Relaxed structures: MgZnC

The Zn and Mg atoms of MgZnC were arranged in different patterns on the sites that they share. All patterns used one cell of 12 atoms with 8 of these sites, and the atoms and the lattice relaxed.

MgZnC (F-43m), relaxed in HSE06 (VASP):
{"group": "F-43m", "cell": {"a": 5.261}, "sites": [["C", "4a", 0, 0, 0], ["Mg", "4d", 0.25, 0.25, 0.75], ["Zn", "4c", 0.25, 0.25, 0.25]]}

MgZnC (F-43m), relaxed in PBEsol (GPAW):
{"group": "F-43m", "cell": {"a": 5.237}, "sites": [["C", "4a", 0, 0, 0], ["Mg", "4d", 0.25, 0.25, 0.75], ["Zn", "4c", 0.25, 0.25, 0.25]]}

MgZnC (F-43m), relaxed in r2SCAN (VASP):
{"group": "F-43m", "cell": {"a": 5.25}, "sites": [["C", "4a", 0, 0, 0], ["Mg", "4d", 0.25, 0.25, 0.75], ["Zn", "4c", 0.25, 0.25, 0.25]]}

MgZnC (F-43m), relaxed in vdW-DF3-opt1 (Quantum ESPRESSO):
{"group": "F-43m", "cell": {"a": 5.236}, "sites": [["C", "4a", 0, 0, 0], ["Mg", "4d", 0.25, 0.25, 0.75], ["Zn", "4c", 0.25, 0.25, 0.25]]}

MgZnC (P42/mmc), relaxed in HSE06 (VASP):
{"group": "P4_2/mmc", "cell": {"a": 3.733, "c": 5.298}, "sites": [["C", "2c", 0, 0.5, 0], ["Mg", "2e", 0, 0, 0.25], ["Zn", "2f", 0.5, 0.5, 0.25]]}

MgZnC (P42/mmc), relaxed in PBEsol (GPAW):
{"group": "P4_2/mmc", "cell": {"a": 3.716, "c": 5.275}, "sites": [["C", "2c", 0, 0.5, 0], ["Mg", "2f", 0.5, 0.5, 0.25], ["Zn", "2e", 0, 0, 0.25]]}

MgZnC (P42/mmc), relaxed in r2SCAN (VASP):
{"group": "P4_2/mmc", "cell": {"a": 3.725, "c": 5.292}, "sites": [["C", "2c", 0, 0.5, 0], ["Mg", "2f", 0.5, 0.5, 0.25], ["Zn", "2e", 0, 0, 0.25]]}

MgZnC (P42/mmc), relaxed in vdW-DF3-opt1 (Quantum ESPRESSO):
{"group": "P4_2/mmc", "cell": {"a": 3.715, "c": 5.284}, "sites": [["C", "2c", 0, 0.5, 0], ["Mg", "2e", 0, 0, 0.25], ["Zn", "2f", 0.5, 0.5, 0.25]]}

MgZnC (P4222), unstable to distortion according to a learned potential, relaxed in PBEsol (GPAW):
{"group": "P4_222", "cell": {"a": 5.255, "c": 5.261}, "sites": [["C", "4n", 0.2501, 0.2501, 0.25], ["Mg", "2a", 0, 0, 0], ["Mg", "2c", 0, 0.5, 0], ["Zn", "2b", 0.5, 0.5, 0], ["Zn", "2d", 0, 0.5, 0.5]]}

MgZnC (P4222), unstable to distortion according to a learned potential, relaxed in r2SCAN (VASP):
{"group": "P4_222", "cell": {"a": 5.27, "c": 5.276}, "sites": [["C", "4n", 0.2482, 0.2482, 0.25], ["Mg", "2a", 0, 0, 0], ["Mg", "2c", 0, 0.5, 0], ["Zn", "2b", 0.5, 0.5, 0], ["Zn", "2d", 0, 0.5, 0.5]]}

MgZnC (P4222), unstable to distortion according to a learned potential, relaxed in vdW-DF3-opt1 (Quantum ESPRESSO):
{"group": "P4_222", "cell": {"a": 5.257, "c": 5.264}, "sites": [["C", "4n", 0.2491, 0.2491, 0.25], ["Mg", "2a", 0, 0, 0], ["Mg", "2c", 0, 0.5, 0], ["Zn", "2b", 0.5, 0.5, 0], ["Zn", "2d", 0, 0.5, 0.5]]}

MgZnC (P-43m), unstable to distortion according to a learned potential, relaxed in PBEsol (GPAW):
{"group": "P-43m", "cell": {"a": 5.248}, "sites": [["C", "4e", 0.2499, 0.2499, 0.2499], ["Mg", "1b", 0.5, 0.5, 0.5], ["Mg", "3c", 0, 0.5, 0.5], ["Zn", "1a", 0, 0, 0], ["Zn", "3d", 0, 0, 0.5]]}

MgZnC (P-43m), unstable to distortion according to a learned potential, relaxed in r2SCAN (VASP):
{"group": "P-43m", "cell": {"a": 5.264}, "sites": [["C", "4e", 0.2517, 0.2517, 0.2517], ["Mg", "1b", 0.5, 0.5, 0.5], ["Mg", "3c", 0, 0.5, 0.5], ["Zn", "1a", 0, 0, 0], ["Zn", "3d", 0, 0, 0.5]]}

MgZnC (P-43m), unstable to distortion according to a learned potential, relaxed in vdW-DF3-opt1 (Quantum ESPRESSO):
{"group": "P-43m", "cell": {"a": 5.251}, "sites": [["C", "4e", 0.2508, 0.2508, 0.2508], ["Mg", "1b", 0.5, 0.5, 0.5], ["Mg", "3c", 0, 0.5, 0.5], ["Zn", "1a", 0, 0, 0], ["Zn", "3d", 0, 0, 0.5]]}
